Relaxed crystal structures

K2BeSnTe4 (I-42m), relaxed in r2SCAN+rVV10:
{"group": "I-42m", "cell": {"a": 8.555, "c": 6.938}, "sites": [["K", "4c", 0, 0.5, 0], ["Be", "2a", 0, 0, 0], ["Sn", "2b", 0, 0, 0.5], ["Te", "8i", 0.165, 0.165, 0.2245]]}
